Relaxed structures: NbB2 on GaP(110)

The contact is strained to fit the semiconductor's face, in one or more orientations, and the learned potential PET-MAD chose the terminations. DFT then relaxed each cell, with the semiconductor's middle held.

A periodic cell with two interfaces (B80Ga60Nb50P61), relaxed in r2SCAN:
251
Lattice="0 5.45 0 -15.4149 0 0 -6.9593 -2.2968 44.4819" pbc="T T T"
Ga -13.488 2.725 0
Ga -9.634 2.725 0
Ga -5.781 2.725 0
Ga -1.927 2.725 0
P -11.561 4.088 0
P -7.707 4.088 0
P -3.854 4.088 0
P 0 4.088 0
Ga -15.415 0 1.927
Ga -11.561 0 1.927
Ga -7.708 0 1.927
Ga -3.854 0 1.927
P -13.488 1.362 1.927
P -9.634 1.362 1.927
P -5.781 1.362 1.927
P -1.927 1.362 1.927
Ga -13.488 2.725 3.854
Ga -9.634 2.725 3.854
Ga -5.781 2.725 3.854
Ga -1.927 2.725 3.854
P -15.415 4.088 3.854
P -11.561 4.088 3.854
P -7.707 4.088 3.854
P -3.854 4.088 3.854
Ga -15.418 -0.005 5.777
Ga -11.562 0 5.776
Ga -7.71 0.001 5.772
Ga -3.858 0 5.776
P -13.489 1.356 5.779
P -9.636 1.364 5.789
P -5.785 1.364 5.789
P -1.931 1.356 5.779
Ga -13.487 2.708 7.713
Ga -9.645 2.735 7.718
Ga -5.78 2.735 7.719
Ga -1.938 2.707 7.714
P -15.42 4.052 7.681
P -11.566 4.083 7.696
P -7.713 4.095 7.695
P -3.859 4.083 7.697
Ga -7.714 0.094 9.546
Ga -15.422 -0.053 9.598
Ga -11.563 -0.01 9.618
Ga -3.866 -0.01 9.619
P -13.499 1.293 9.614
P -1.929 1.293 9.616
P -9.654 1.395 9.667
P -5.775 1.395 9.668
P -15.422 3.921 11.435
P -11.616 4.02 11.495
P -3.814 4.019 11.497
P -7.715 4.261 11.46
Ga -13.505 2.553 11.591
Ga -1.925 2.554 11.593
Ga -9.584 2.826 11.563
Ga -5.847 2.826 11.566
Ga -7.721 -0.28 13.62
Ga -15.412 4.53 13.628
Ga -11.612 -0.66 13.665
Ga -3.812 -0.66 13.666
P -17.221 1.677 13.826
P -13.639 1.677 13.824
P -9.444 2.313 13.872
P -5.996 2.309 13.875
Nb -15.431 0.728 15.611
Nb -7.72 3.273 15.647
Nb -9.285 0.63 15.701
Nb -6.158 0.629 15.704
Nb -17.001 3.344 15.709
Nb -13.864 3.342 15.706
Nb -10.766 3.324 15.749
Nb -12.38 0.65 15.754
Nb -3.066 0.651 15.759
Nb -4.675 3.328 15.755
B -13.898 -0.255 17.249
B -7.721 -0.321 17.244
B -15.432 4.309 17.234
B -16.965 -0.254 17.25
B -10.805 -0.294 17.276
B -4.64 -0.294 17.28
B -10.807 1.526 17.28
B -7.721 1.507 17.254
B -4.638 1.527 17.283
B -16.962 1.569 17.288
B -13.902 1.569 17.286
B -9.255 2.411 17.29
B -6.188 2.409 17.292
B -15.432 2.479 17.253
B -12.35 2.454 17.283
B -3.096 2.454 17.288
B -9.259 4.239 17.256
B -6.184 4.24 17.26
B -12.352 4.276 17.278
B -3.094 4.278 17.283
Nb -15.433 0.649 18.948
Nb -9.258 0.612 18.941
Nb -6.181 0.612 18.948
Nb -13.897 3.372 18.947
Nb -12.349 0.635 18.953
Nb -3.098 0.637 18.964
Nb -10.808 3.345 18.957
Nb -7.72 3.336 18.951
Nb -4.635 3.347 18.962
Nb -16.971 3.37 18.95
B -16.976 -0.277 20.593
B -13.896 -0.274 20.581
B -10.807 -0.283 20.579
B -7.717 -0.29 20.579
B -4.636 -0.288 20.595
B -16.974 1.547 20.595
B -13.896 1.546 20.584
B -10.806 1.535 20.579
B -7.718 1.527 20.584
B -4.636 1.536 20.595
B -18.513 2.445 20.593
B -12.352 2.446 20.577
B -9.26 2.435 20.578
B -6.175 2.435 20.587
B -15.437 2.453 20.587
B -18.513 4.265 20.601
B -15.436 4.271 20.589
B -12.352 4.266 20.585
B -9.261 4.255 20.583
B -6.176 4.254 20.594
Nb -15.442 0.63 22.248
Nb -12.353 0.628 22.226
Nb -9.259 0.624 22.226
Nb -6.171 0.621 22.247
Nb -7.714 3.349 22.237
Nb -13.898 3.357 22.237
Nb -10.808 3.355 22.228
Nb -18.516 0.623 22.26
Nb -16.978 3.356 22.258
Nb -4.632 3.35 22.259
B -18.513 -1.187 23.932
B -15.444 -1.184 23.906
B -12.357 -1.186 23.872
B -9.257 -1.191 23.869
B -6.167 -1.19 23.907
B -16.981 -0.283 23.928
B -13.902 -0.282 23.893
B -10.807 -0.285 23.874
B -7.71 -0.289 23.891
B -4.632 -0.287 23.93
B -16.979 1.538 23.922
B -13.902 1.541 23.888
B -10.807 1.538 23.869
B -7.71 1.535 23.887
B -4.632 1.535 23.922
B -18.514 2.44 23.933
B -15.444 2.443 23.907
B -12.357 2.444 23.878
B -9.256 2.44 23.875
B -6.168 2.437 23.908
Nb -12.357 0.635 25.491
Nb -9.258 0.633 25.49
Nb -13.904 3.353 25.525
Nb -10.804 3.354 25.49
Nb -7.711 3.351 25.527
Nb -18.511 0.631 25.591
Nb -15.436 0.632 25.557
Nb -6.178 0.63 25.556
Nb -16.976 3.348 25.587
Nb -4.636 3.348 25.586
B -12.351 -1.172 27.13
B -9.263 -1.173 27.131
B -10.806 -0.278 27.118
B -10.807 1.528 27.132
B -15.425 -1.185 27.246
B -6.188 -1.186 27.245
B -13.888 -0.286 27.186
B -7.724 -0.286 27.186
B -13.886 1.536 27.211
B -7.728 1.534 27.211
B -12.352 2.429 27.164
B -9.261 2.427 27.163
B -18.513 -1.195 27.29
B -16.967 -0.291 27.27
B -4.646 -0.291 27.269
B -16.965 1.527 27.3
B -4.647 1.525 27.299
B -18.514 2.427 27.304
B -15.425 2.431 27.26
B -6.187 2.428 27.259
Nb -10.805 3.367 28.606
Nb -12.319 0.574 28.741
Nb -9.296 0.576 28.742
Nb -13.834 3.379 28.715
Nb -7.779 3.381 28.713
Nb -16.938 3.373 28.848
Nb -4.676 3.373 28.848
Nb -18.512 0.559 28.918
Nb -15.371 0.576 28.883
Nb -6.243 0.578 28.883
P -10.808 -0.541 30.534
P -13.69 -0.393 30.627
P -7.925 -0.398 30.626
P -20.135 -0.33 30.692
P -16.893 -0.328 30.692
Ga -10.801 2.073 30.759
Ga -18.514 2.602 30.903
Ga -15.105 2.621 30.878
Ga -6.507 2.628 30.878
Ga -12.904 0.353 32.827
Ga -8.713 0.351 32.826
Ga -20.369 0.409 32.965
Ga -16.661 0.408 32.966
P -10.808 1.556 32.978
P -14.773 1.814 33.017
P -6.843 1.814 33.015
P -18.515 1.835 33.073
Ga -10.808 3.135 34.746
P -12.768 -0.976 34.784
P -8.848 -0.977 34.784
P -20.425 -0.927 34.893
P -16.607 -0.926 34.894
Ga -14.702 3.165 34.914
Ga -6.915 3.164 34.913
Ga -18.516 3.189 34.964
Ga -12.722 0.414 36.721
Ga -8.896 0.413 36.721
P -10.809 1.799 36.721
Ga -20.445 0.444 36.806
Ga -16.588 0.445 36.807
P -18.517 1.788 36.833
P -14.655 1.776 36.799
P -6.964 1.775 36.799
P -20.453 -0.94 38.711
P -16.584 -0.94 38.711
P -12.726 -0.928 38.679
P -8.895 -0.928 38.68
Ga -10.811 3.138 38.68
Ga -18.518 3.167 38.729
Ga -14.648 3.156 38.709
Ga -6.974 3.155 38.709
Ga -20.447 0.428 40.628
Ga -16.594 0.428 40.628
Ga -12.74 0.428 40.628
Ga -8.886 0.428 40.628
P -18.521 1.791 40.628
P -14.667 1.791 40.628
P -10.813 1.791 40.628
P -6.959 1.791 40.628
P -20.447 -0.934 42.555
P -16.594 -0.934 42.555
P -12.74 -0.934 42.555
P -8.886 -0.934 42.555
Ga -18.521 3.153 42.555
Ga -14.667 3.153 42.555
Ga -10.813 3.153 42.555
Ga -6.959 3.153 42.555

A periodic cell with two interfaces (B60Ga45Nb36P46), relaxed in r2SCAN:
187
Lattice="3.8537 5.45 0 -7.7075 5.45 0 -2.0741 4.9109 44.4823" pbc="T T T"
Ga -1.927 2.725 0
Ga 1.927 2.725 0
P -3.854 4.088 0
P 0 4.088 0
Ga -1.927 8.175 0
P -3.854 9.537 0
Ga -3.854 5.45 1.927
Ga 0 5.45 1.927
P -5.781 6.812 1.927
P -1.927 6.812 1.927
P 1.927 6.813 1.927
Ga -3.854 10.9 1.927
Ga -1.927 2.725 3.854
P -3.854 4.088 3.854
P 0 4.088 3.854
Ga -5.781 8.175 3.854
Ga -1.927 8.175 3.854
P -3.854 9.537 3.854
Ga -3.866 5.444 5.771
Ga -0.001 5.456 5.758
P -5.783 6.816 5.805
P -1.938 6.804 5.77
P 1.927 6.81 5.776
Ga -3.855 10.89 5.798
Ga -1.932 2.727 7.697
P -3.875 4.07 7.677
P 0.003 4.075 7.655
Ga -1.944 8.153 7.7
P -3.852 9.537 7.748
Ga -5.779 8.165 7.76
Ga 0.014 5.454 9.534
Ga -3.892 5.427 9.591
P -1.953 6.76 9.601
P 1.94 6.809 9.616
P -5.787 6.828 9.735
Ga -3.85 10.909 9.681
P -3.903 3.982 11.42
P 0.02 4.1 11.441
Ga -1.91 2.726 11.54
Ga -1.988 8.113 11.52
P -3.86 9.556 11.636
Ga -5.749 8.138 11.759
Ga 0.009 5.723 13.114
Ga -3.752 4.963 13.516
P -2.212 6.797 13.497
P 1.78 7.129 13.657
Ga -3.458 10.055 13.922
P -5.636 7.375 14.136
P -0.614 3.845 14.534
Nb -7.909 6.993 15.572
Nb -3.453 7.848 15.618
Nb -2.798 3.288 15.675
Nb -5.382 5.2 15.653
Nb -5.999 9.626 15.676
Nb -0.912 6.084 15.752
B -0.569 3.804 16.535
B -3.136 5.603 16.508
B 1.337 6.48 16.497
B -5.678 7.424 16.545
B -1.195 8.369 16.454
B -3.762 10.124 16.451
B -2.489 9.234 17.335
B -5.054 11.042 17.329
B -1.861 4.712 17.384
B -4.403 6.516 17.38
B 0.075 7.413 17.382
B -6.971 8.334 17.374
Nb 0.41 5.123 18.322
Nb -2.156 6.989 18.302
Nb 2.336 7.863 18.287
Nb -4.728 8.806 18.31
Nb -0.228 9.695 18.3
Nb -2.835 11.504 18.275
B -1.849 4.694 19.185
B -4.415 6.512 19.181
B 0.087 7.42 19.179
B -6.986 8.322 19.183
B -2.487 9.241 19.171
B -5.052 11.056 19.167
B -0.565 3.778 20.087
B -3.125 5.608 20.079
B 1.375 6.507 20.072
B -5.696 7.418 20.072
B -1.201 8.328 20.079
B -3.768 10.149 20.073
Nb -0.87 6.058 20.969
Nb -3.453 7.88 20.981
Nb 1.044 8.768 20.967
Nb -6.015 9.689 20.972
Nb -1.525 10.605 20.97
Nb -4.092 12.4 20.974
B -0.562 3.786 21.855
B -3.124 5.605 21.851
B 1.368 6.509 21.856
B -5.698 7.417 21.85
B -1.202 8.326 21.853
B -3.766 10.144 21.852
B -1.843 4.693 22.758
B -4.411 6.516 22.76
B 0.085 7.415 22.762
B -6.983 8.322 22.761
B -2.484 9.233 22.762
B -5.053 11.049 22.764
Nb 0.412 5.141 23.643
Nb -2.165 6.959 23.645
Nb 2.335 7.871 23.639
Nb -4.739 8.786 23.635
Nb -0.233 9.694 23.639
Nb -2.815 11.507 23.639
B -1.842 4.695 24.534
B -4.413 6.506 24.536
B 0.086 7.419 24.534
B -6.985 8.324 24.538
B -2.486 9.231 24.532
B -5.049 11.053 24.541
B -3.128 5.602 25.43
B 1.375 6.512 25.436
B -5.697 7.417 25.43
B -1.2 8.326 25.43
B -3.765 10.142 25.446
B -0.559 3.781 25.45
Nb -0.885 6.039 26.315
Nb -3.43 7.891 26.313
Nb 1.055 8.799 26.308
Nb -6.021 9.689 26.32
Nb -1.529 10.568 26.312
Nb -4.09 12.417 26.333
B -3.131 5.592 27.239
B -5.691 7.423 27.225
B -1.195 8.33 27.243
B -6.334 11.962 27.233
B -8.279 9.227 27.279
B -3.752 10.154 27.284
B -4.415 6.507 28.06
B 0.088 7.421 28.064
B -6.961 8.336 28.149
B -2.469 9.231 28.148
B -5.059 11.043 28.139
B -1.867 4.678 28.153
Nb -2.173 6.956 28.928
Nb -4.71 8.729 28.925
Nb -0.25 9.716 28.95
Nb -7.316 10.626 28.951
Nb -2.734 11.571 28.994
Nb -5.404 13.253 28.989
P 0.039 7.395 30.338
P -4.318 6.63 30.469
Ga -2.861 9.622 30.796
Ga -1.007 4.216 30.972
P -4.244 12.122 31.027
Ga -5.681 10.181 31.086
Ga -0.073 7.749 32.747
Ga -4.098 7.413 32.837
P -2.176 8.863 32.886
P 1.849 9.126 33.006
P -5.87 8.977 33.085
Ga -3.966 13.143 33.1
P -0.097 6.365 34.75
P -4.045 6.193 34.848
Ga -2.119 10.284 34.818
Ga -2.02 5.016 34.9
Ga -5.923 10.394 34.92
P -3.983 11.709 34.925
Ga -0.121 7.667 36.729
Ga -4.038 7.609 36.755
P -5.932 9.015 36.82
P -2.096 8.958 36.757
Ga -3.99 13.099 36.82
P -5.898 14.485 36.778
Ga -2.067 4.925 38.71
P -4.012 6.265 38.697
Ga -2.081 10.341 38.688
Ga -5.933 10.375 38.727
P -7.849 11.749 38.677
P -3.998 11.719 38.72
Ga -4.001 7.636 40.629
Ga -0.147 7.636 40.629
P -5.928 8.998 40.629
P -2.074 8.998 40.629
Ga -4.001 13.086 40.629
P -5.928 14.448 40.629
Ga -2.074 4.911 42.555
P -4.001 6.273 42.555
Ga -5.928 10.361 42.555
Ga -2.074 10.361 42.555
P -7.855 11.723 42.555
P -4.001 11.723 42.555
